Relaxed structures: Fm-3m NbN(100) on C2/c Bi2Se3O10(110)

14 cells of NbN(100) on 2 of Bi2Se3O10(110), with [012] along [1-12]; the film is strained by +1.1% and −4.6% in the plane and +0.9% along its normal. The learned potential PET-MAD placed the film on the substrate, for up to three pairs of terminations. DFT then relaxed up to 6 Å on each side of the interface, with the rest of the substrate held and the rest of the film rigid, and the same atoms of each slab alone.

The interface (24 Bi, 84 N, 84 Nb, 120 O and 36 Se atoms), relaxed in r2SCAN+rVV10:
348
Lattice="4.9895 8.1587 0 -11.0677 8.1587 0 0 0 46.08" pbc="T T F"
O -1.883 3.97 6.546
O -4.922 12.128 6.546
Se -0.945 5.338 6.968
Se -3.984 13.496 6.968
O 0.618 4.829 7.165
O -2.421 12.988 7.165
O -4.752 4.721 7.824
O -7.791 12.88 7.824
Se -5.075 6.401 7.978
Se 2.954 6.401 7.978
O -9.153 8.04 8.319
O -1.125 8.04 8.319
O -6.527 8.93 8.318
O 1.502 8.93 8.318
Bi -3.015 3.434 8.422
O -3.564 6.994 8.411
Bi -6.054 11.593 8.422
O -6.603 15.153 8.411
O -1.405 5.194 8.706
O -4.445 13.353 8.706
Se -7.992 8.956 9.044
Se 0.036 8.956 9.044
O -0.912 2.332 9.103
O -3.951 10.491 9.103
O -8.399 10.561 9.051
O -0.371 10.561 9.051
O -5.968 6.279 9.464
O 2.061 6.279 9.464
Bi 1.12 4.25 9.619
Bi -1.919 12.408 9.619
Bi -2.169 6.79 10.135
Bi -5.208 14.948 10.135
O -3.29 4.762 10.424
O -6.329 12.921 10.424
O -8.043 8.4 10.604
O -0.014 8.4 10.604
Se -1.027 1.764 10.657
Se -4.066 9.923 10.657
O -3.909 8.288 10.783
O 4.119 8.288 10.783
O -2.549 2.007 11.24
O -0.056 5.457 11.207
O -5.588 10.165 11.24
O -3.095 13.616 11.207
O 0.163 2.527 11.48
O -5.617 4.169 11.528
O 2.411 4.169 11.528
O -2.877 10.686 11.48
Se -4.022 4.433 11.966
Bi -6.23 7.69 12.045
Bi 1.799 7.69 12.045
Se -7.061 12.592 11.966
O -4.122 6.107 12.485
O -7.161 14.266 12.485
Se -0.033 4.947 12.883
O -9.845 8.015 12.892
O -1.816 8.015 12.892
Se -3.072 13.106 12.883
O -1.692 5.171 13.198
O -7.426 9.191 13.207
O 0.603 9.191 13.207
O -4.731 13.33 13.198
O -7.301 6.347 13.514
O 0.728 6.347 13.514
Se -9.084 9.415 13.523
Se -1.056 9.415 13.523
O -4.996 8.256 13.921
O 3.033 8.256 13.921
Bi -2.931 6.66 14.338
Bi -5.97 14.819 14.338
Se -2.031 1.76 14.509
Se -5.07 9.919 14.509
O -0.372 1.884 14.876
O -3.677 4.234 14.851
O -3.411 10.043 14.876
O -6.716 12.392 14.851
O 1.613 3.772 15.086
O -1.426 11.931 15.086
O -9.01 8.916 15.215
O -0.981 8.916 15.215
Se -5.046 4.407 15.761
O -1.118 5.97 15.804
Se -8.085 12.566 15.761
O -4.157 14.129 15.804
O -5.132 6.05 15.96
O 2.897 6.05 15.96
O -5.831 9.608 16.013
O 2.198 9.608 16.013
Bi -6.946 7.642 16.261
Bi 1.083 7.642 16.261
Bi 0.867 1.933 16.75
Bi -2.172 10.092 16.75
O -3.287 8.125 16.999
O 4.742 8.125 16.999
O -0.946 3.525 17.052
O -3.985 11.684 17.052
O -8 11.764 17.208
O 0.029 11.764 17.208
Se -1.032 5.168 17.251
Se -4.071 13.326 17.251
O -8.136 8.818 17.797
O -0.108 8.818 17.797
O -7.691 5.803 17.926
O 0.337 5.803 17.926
O -5.706 7.691 18.136
O 2.323 7.691 18.136
O -2.401 5.341 18.161
O -5.44 13.5 18.161
Se -4.047 7.815 18.503
Se 3.981 7.815 18.503
Bi -3.147 2.915 18.674
Bi -6.186 11.073 18.674
O -1.083 1.319 19.091
O -4.122 9.478 19.091
O 1.223 3.228 19.498
Se -8.062 8.318 19.489
Se -0.033 8.318 19.489
O -1.816 11.387 19.498
O -4.387 4.404 19.813
O -9.72 8.542 19.805
O -1.692 8.542 19.805
O -7.426 12.563 19.813
Se -6.045 4.628 20.129
Se 1.983 4.628 20.129
O -7.301 9.718 20.12
O 0.728 9.718 20.12
O -1.956 3.468 20.527
O -4.996 11.627 20.527
Bi 0.103 1.928 20.909
Bi -3.017 10.116 20.922
Se -2.091 5.176 21.142
Se -5.123 13.329 21.13
O -0.458 5.481 21.495
O 2.333 6.883 21.672
O -3.539 13.546 21.676
O 1.902 4.055 21.753
O -5.897 6.797 21.806
O -1.117 12.138 21.758
O -6.133 15.843 21.909
O -5.241 9.429 22.02
O -3.327 7.751 22.088
O 3.118 9.386 22.283
Se 3.42 7.751 22.55
Se -4.918 7.881 22.55
O -6.01 12.961 22.517
O -2.82 4.828 22.62
Bi -7.005 10.96 22.72
Bi 1.249 10.741 22.761
Bi 0.9 5.509 23.332
O -8.02 8.739 23.51
Bi -2.106 13.227 23.456
O 0.783 8.715 23.605
O -3.299 11.381 23.686
O -0.494 3.824 23.812
O 3.296 7.293 24.131
O -0.209 11.941 24.138
O -8.481 12.125 24.099
O -0.84 6.961 24.168
O -5.064 7.736 24.173
O -5.805 10.845 24.496
O -2.6 2.545 24.648
Bi -2.843 6.491 24.932
Se -8.556 8.229 24.986
Se -4.191 10.672 25.02
Se -0.051 8.315 25.073
O -10.187 8.484 25.111
Se -1.21 3.297 25.267
O -8.343 6.603 25.267
Bi -6.16 14.308 25.508
Se -8.799 11.559 25.712
Se -4.909 3.701 25.872
O -1.971 4.735 25.996
O 1.048 7.436 25.999
O 1.033 4.509 26.146
O -7.69 9.08 26.113
O -5.323 5.342 26.205
O -4.158 11.871 26.202
O -2.096 7.811 26.312
O -1.326 11.025 26.288
O -7.388 12.281 26.35
N 3.134 8.492 28.05
N -1.079 3.227 28.094
N -6.734 7.305 28.051
N -9.76 7.957 28.107
N 0.13 9.167 28.122
N -6.03 10.263 28.098
N -9.157 10.777 28.126
N -3.149 9.639 28.171
N -0.534 6.182 28.277
Nb 1.202 7.406 28.281
Nb -1.807 8.016 28.284
Nb -7.856 9.079 28.295
Nb 0.01 1.439 28.398
N -4.267 3.837 28.383
Nb 0.754 4.395 28.379
Nb -2.281 4.952 28.413
Nb -5.526 5.62 28.401
N 2.529 5.625 28.426
N -3.638 6.726 28.379
Nb -4.975 8.457 28.436
Nb 2.079 10.268 28.445
Nb -1.252 10.704 28.404
Nb -4.209 11.423 28.364
N -2.379 12.577 28.424
N -5.437 13.187 28.369
Nb -3.558 14.402 28.433
Nb -6.671 14.985 28.351
Nb -7.305 11.964 28.453
Nb 3.218 8.537 30.347
Nb -1.233 3.275 30.366
Nb -6.692 7.363 30.357
Nb -9.832 7.852 30.376
Nb 0.066 9 30.39
Nb -2.975 9.762 30.424
Nb -6.154 10.241 30.369
Nb -9.116 10.922 30.377
N 0.095 1.553 30.498
Nb -4.187 3.97 30.543
Nb -0.453 6.303 30.468
N 1.443 7.364 30.532
N -1.875 7.909 30.516
N -4.82 8.52 30.528
N -7.998 9.071 30.534
N 1.901 10.257 30.548
N -4.379 11.424 30.547
N -3.473 14.316 30.531
N 0.574 4.424 30.566
N -2.281 5.09 30.59
N -5.644 5.533 30.564
Nb 2.449 5.523 30.582
Nb -3.715 6.633 30.558
N -1.014 10.84 30.579
N -7.226 12.06 30.63
Nb -2.45 12.411 30.612
Nb -5.393 13.315 30.553
N -6.771 14.906 30.604
N -1.042 3.277 32.645
N -6.851 7.331 32.639
N -9.658 7.958 32.646
N -4.423 3.825 32.744
Nb -5.413 5.738 32.743
N -0.676 6.164 32.713
N 3.067 8.505 32.655
N 0.238 9.121 32.662
N -3.143 9.64 32.684
N -5.962 10.254 32.664
N -9.305 10.83 32.659
Nb -4.173 11.539 32.744
Nb -0.009 1.413 32.816
Nb -2.962 2.228 32.81
Nb 0.75 4.563 32.754
Nb -2.455 4.873 32.796
N 2.706 5.626 32.776
N -3.46 6.784 32.756
Nb 1.266 7.237 32.791
Nb -1.681 8.055 32.768
Nb -4.933 8.373 32.828
Nb -7.891 9.212 32.813
Nb -1.216 10.703 32.808
Nb -7.382 11.86 32.811
N -2.216 12.617 32.778
N -5.602 13.144 32.75
Nb -3.655 14.232 32.778
Nb -6.567 15.058 32.819
N 0.051 1.518 34.941
Nb -1.175 3.267 34.94
Nb -4.259 3.849 34.94
N 0.686 4.431 34.941
N -2.399 5.014 34.941
N -5.483 5.597 34.941
Nb 2.545 5.598 34.94
Nb -0.54 6.181 34.94
Nb -3.624 6.763 34.94
Nb -6.709 7.346 34.94
N 1.321 7.345 34.941
Nb -9.793 7.929 34.94
N -1.764 7.928 34.941
N -4.848 8.511 34.941
Nb 3.18 8.512 34.94
N -7.933 9.094 34.941
Nb 0.095 9.094 34.94
Nb -2.989 9.677 34.94
Nb -6.074 10.26 34.94
N 1.956 10.259 34.941
Nb -9.158 10.843 34.94
N -1.129 10.842 34.941
N -4.213 11.425 34.941
N -7.298 12.007 34.941
Nb -2.354 12.591 34.94
Nb -5.439 13.174 34.94
N -3.578 14.338 34.941
N -6.663 14.921 34.941
N -1.169 3.268 37.112
N -4.253 3.851 37.112
N 2.55 5.599 37.112
N -0.534 6.182 37.112
N -3.618 6.765 37.112
N -6.703 7.348 37.112
N -9.787 7.93 37.112
N 3.186 8.513 37.112
N 0.101 9.096 37.112
N -2.983 9.679 37.112
N -6.068 10.261 37.112
N -9.152 10.844 37.112
N -2.348 12.592 37.112
N -5.433 13.175 37.112
Nb 0.053 1.52 37.32
Nb 0.688 4.433 37.32
Nb -2.397 5.016 37.32
Nb -5.481 5.599 37.32
Nb 1.323 7.347 37.32
Nb -1.762 7.93 37.32
Nb -4.846 8.513 37.32
Nb -7.931 9.096 37.32
Nb 1.958 10.261 37.32
Nb -1.127 10.844 37.32
Nb -4.211 11.427 37.32
Nb -7.296 12.009 37.32
Nb -3.576 14.34 37.32
Nb -6.661 14.923 37.32
Nb -1.171 3.265 39.252
Nb -4.256 3.848 39.252
Nb 2.548 5.596 39.252
Nb -0.536 6.179 39.252
Nb -3.621 6.761 39.252
Nb -6.705 7.344 39.252
Nb -9.79 7.927 39.252
Nb 3.183 8.51 39.252
Nb 0.099 9.092 39.252
Nb -2.986 9.675 39.252
Nb -6.07 10.258 39.252
Nb -9.155 10.841 39.252
Nb -2.351 12.589 39.252
Nb -5.435 13.172 39.252
N 0.057 1.518 39.541
N 0.692 4.431 39.541
N -2.393 5.014 39.541
N -5.477 5.597 39.541
N 1.327 7.345 39.541
N -1.758 7.928 39.541
N -4.842 8.511 39.541
N -7.927 9.094 39.541
N 1.962 10.259 39.541
N -1.123 10.842 39.541
N -4.207 11.425 39.541
N -7.292 12.007 39.541
N -3.572 14.339 39.541
N -6.657 14.921 39.541

The strained slab of Fm-3m NbN(100) alone (84 N and 84 Nb atoms), relaxed in r2SCAN+rVV10:
168
Lattice="4.9895 8.1587 0 -11.0677 8.1587 0 0 0 25.6" pbc="T T F"
N -1.163 3.218 7.021
N -4.237 3.816 7.022
N 2.556 5.549 7.021
N -0.517 6.147 7.021
N -3.613 6.714 7.021
N -6.686 7.312 7.021
N -9.782 7.88 7.02
N 3.202 8.478 7.021
N 0.107 9.045 7.021
N -2.967 9.643 7.021
N -6.062 10.211 7.021
N -9.136 10.809 7.021
N -2.342 12.542 7.021
N -5.416 13.14 7.021
Nb 0.079 1.483 7.382
Nb 0.689 4.386 7.382
Nb -2.37 4.979 7.383
Nb -5.48 5.551 7.383
Nb 1.35 7.31 7.382
Nb -1.76 7.882 7.382
Nb -4.819 8.476 7.383
Nb -7.93 9.047 7.382
Nb 1.959 10.213 7.382
Nb -1.1 10.807 7.383
Nb -4.21 11.379 7.383
Nb -7.269 11.972 7.382
Nb -3.549 14.304 7.383
Nb -6.659 14.875 7.382
Nb -1.078 3.292 9.346
Nb -4.322 3.742 9.346
Nb 2.641 5.623 9.345
Nb -0.602 6.073 9.346
Nb -3.528 6.788 9.346
Nb -6.771 7.239 9.346
Nb -9.696 7.954 9.345
Nb 3.118 8.404 9.346
Nb 0.192 9.12 9.346
Nb -3.051 9.57 9.346
Nb -5.977 10.285 9.346
Nb -9.22 10.735 9.346
Nb -2.257 12.616 9.346
Nb -5.501 13.067 9.346
N -0.024 1.435 9.499
N 0.793 4.434 9.499
N -2.474 4.931 9.499
N -5.376 5.599 9.5
N 1.246 7.263 9.499
N -1.656 7.93 9.499
N -4.923 8.428 9.499
N -7.825 9.096 9.499
N 2.063 10.262 9.499
N -1.203 10.759 9.5
N -4.106 11.427 9.5
N -7.372 11.925 9.499
N -3.652 14.256 9.499
N -6.555 14.924 9.499
N -1.058 3.265 11.597
N -4.338 3.77 11.599
N 2.661 5.596 11.597
N -0.618 6.101 11.599
N -3.508 6.761 11.598
N -6.789 7.266 11.598
N -9.678 7.927 11.597
N 3.101 8.432 11.598
N 0.212 9.093 11.597
N -3.069 9.598 11.599
N -5.958 10.258 11.598
N -9.238 10.762 11.598
N -2.238 12.589 11.598
N -5.519 13.094 11.598
Nb -0.016 1.395 11.79
Nb 0.789 4.474 11.79
Nb -2.465 4.891 11.79
Nb -5.381 5.641 11.79
Nb 1.255 7.222 11.79
Nb -1.661 7.972 11.79
Nb -4.915 8.387 11.79
Nb -7.831 9.136 11.79
Nb 2.059 10.302 11.79
Nb -1.195 10.718 11.79
Nb -4.111 11.468 11.79
Nb -7.365 11.884 11.79
Nb -3.645 14.215 11.79
Nb -6.56 14.964 11.79
N 0.064 1.474 13.904
Nb -1.161 3.223 13.904
Nb -4.246 3.806 13.904
N 0.699 4.388 13.904
N -2.385 4.971 13.904
N -5.469 5.554 13.904
Nb 2.558 5.554 13.904
Nb -0.526 6.137 13.904
Nb -3.611 6.72 13.904
Nb -6.695 7.303 13.904
N 1.334 7.302 13.904
Nb -9.779 7.885 13.904
N -1.75 7.885 13.904
N -4.834 8.467 13.904
Nb 3.193 8.468 13.904
N -7.919 9.05 13.904
Nb 0.109 9.051 13.904
Nb -2.976 9.634 13.904
Nb -6.06 10.217 13.904
N 1.97 10.216 13.904
Nb -9.144 10.799 13.904
N -1.115 10.799 13.904
N -4.199 11.381 13.904
N -7.284 11.964 13.904
Nb -2.341 12.548 13.904
Nb -5.425 13.13 13.904
N -3.564 14.295 13.904
N -6.649 14.878 13.904
N -1.155 3.225 16.076
N -4.24 3.808 16.076
N 2.564 5.556 16.076
N -0.52 6.139 16.076
N -3.605 6.722 16.076
N -6.689 7.304 16.076
N -9.774 7.887 16.076
N 3.199 8.47 16.076
N 0.115 9.053 16.076
N -2.97 9.635 16.076
N -6.054 10.218 16.076
N -9.139 10.801 16.076
N -2.335 12.549 16.076
N -5.419 13.132 16.076
Nb 0.066 1.476 16.284
Nb 0.701 4.39 16.284
Nb -2.383 4.973 16.284
Nb -5.468 5.556 16.284
Nb 1.336 7.304 16.284
Nb -1.748 7.887 16.284
Nb -4.832 8.47 16.284
Nb -7.917 9.052 16.284
Nb 1.971 10.218 16.284
Nb -1.113 10.801 16.284
Nb -4.197 11.383 16.284
Nb -7.282 11.966 16.284
Nb -3.562 14.297 16.284
Nb -6.647 14.88 16.284
Nb -1.158 3.222 18.215
Nb -4.242 3.804 18.215
Nb 2.562 5.553 18.215
Nb -0.523 6.135 18.215
Nb -3.607 6.718 18.215
Nb -6.691 7.301 18.215
Nb -9.776 7.884 18.215
Nb 3.197 8.467 18.215
Nb 0.112 9.049 18.215
Nb -2.972 9.632 18.215
Nb -6.056 10.215 18.215
Nb -9.141 10.797 18.215
Nb -2.337 12.546 18.215
Nb -5.421 13.129 18.215
N 0.07 1.474 18.505
N 0.705 4.388 18.505
N -2.379 4.971 18.505
N -5.464 5.554 18.505
N 1.34 7.302 18.505
N -1.744 7.885 18.505
N -4.829 8.467 18.505
N -7.913 9.05 18.505
N 1.975 10.216 18.505
N -1.109 10.799 18.505
N -4.194 11.381 18.505
N -7.278 11.964 18.505
N -3.559 14.295 18.505
N -6.643 14.878 18.505
